Relaxed structures: Sr2TiO3F2

In Sr2TiO3F2, every Ti atom was replaced by Zr, Sn or Hf. Each began in the structure of Sr2TiO3F2, and the atoms and the lattice relaxed within its symmetry.

Sr2TiO3F2 (P4/nmm), relaxed in r2SCAN:
{"group": "P4/nmm", "origin": 2, "cell": {"a": 3.778, "c": 15.692}, "sites": [["F", "2a", 0.25, 0.75, 0], ["F", "2c", 0.25, 0.25, 0.4434], ["O", "2c", 0.25, 0.25, 0.1517], ["O", "4f", 0.25, 0.75, 0.2948], ["Sr", "2c", 0.25, 0.25, 0.6034], ["Sr", "2c", 0.25, 0.25, 0.9033], ["Ti", "2c", 0.25, 0.25, 0.2629]]}

Sr2ZrO3F2 (P4/nmm), unstable to distortion according to a learned potential, relaxed in PBEsol:
{"group": "P4/nmm", "origin": 2, "cell": {"a": 3.891, "c": 16.204}, "sites": [["F", "2a", 0.25, 0.75, 0], ["F", "2c", 0.25, 0.25, 0.4464], ["O", "2c", 0.25, 0.25, 0.149], ["O", "4f", 0.25, 0.75, 0.3082], ["Sr", "2c", 0.25, 0.25, 0.5977], ["Sr", "2c", 0.25, 0.25, 0.9109], ["Zr", "2c", 0.25, 0.25, 0.2681]]}

Sr2SnO3F2 (P4/nmm), relaxed in PBEsol:
{"group": "P4/nmm", "origin": 2, "cell": {"a": 3.813, "c": 16.591}, "sites": [["F", "2a", 0.25, 0.75, 0], ["F", "2c", 0.25, 0.25, 0.4472], ["O", "2c", 0.25, 0.25, 0.1469], ["O", "4f", 0.25, 0.75, 0.308], ["Sn", "2c", 0.25, 0.25, 0.2645], ["Sr", "2c", 0.25, 0.25, 0.5964], ["Sr", "2c", 0.25, 0.25, 0.9105]]}

Sr2HfO3F2 (P4/nmm), relaxed in PBEsol:
{"group": "P4/nmm", "origin": 2, "cell": {"a": 3.876, "c": 16.189}, "sites": [["F", "2a", 0.25, 0.75, 0], ["F", "2c", 0.25, 0.25, 0.4462], ["Hf", "2c", 0.25, 0.25, 0.2681], ["O", "2c", 0.25, 0.25, 0.1496], ["O", "4f", 0.25, 0.75, 0.3072], ["Sr", "2c", 0.25, 0.25, 0.5981], ["Sr", "2c", 0.25, 0.25, 0.9104]]}

Sr2ZrO3F2 (P4/nmm), held on the lattice of Sr2TiO3F2, relaxed in r2SCAN:
{"group": "P4/nmm", "origin": 2, "cell": {"a": 3.778, "c": 15.693}, "sites": [["F", "2a", 0.25, 0.75, 0], ["F", "2c", 0.25, 0.25, 0.4441], ["O", "2c", 0.25, 0.25, 0.1414], ["O", "4f", 0.25, 0.75, 0.3069], ["Sr", "2c", 0.25, 0.25, 0.5962], ["Sr", "2c", 0.25, 0.25, 0.9093], ["Zr", "2c", 0.25, 0.25, 0.2632]]}

Sr2ZrO3F2 (P4/nmm), held on the lattice of Sr2TiO3F2, relaxed in PBEsol:
{"group": "P4/nmm", "origin": 2, "cell": {"a": 3.762, "c": 15.579}, "sites": [["F", "2a", 0.25, 0.75, 0], ["F", "2c", 0.25, 0.25, 0.4441], ["O", "2c", 0.25, 0.25, 0.1406], ["O", "4f", 0.25, 0.75, 0.3074], ["Sr", "2c", 0.25, 0.25, 0.5962], ["Sr", "2c", 0.25, 0.25, 0.9094], ["Zr", "2c", 0.25, 0.25, 0.2632]]}
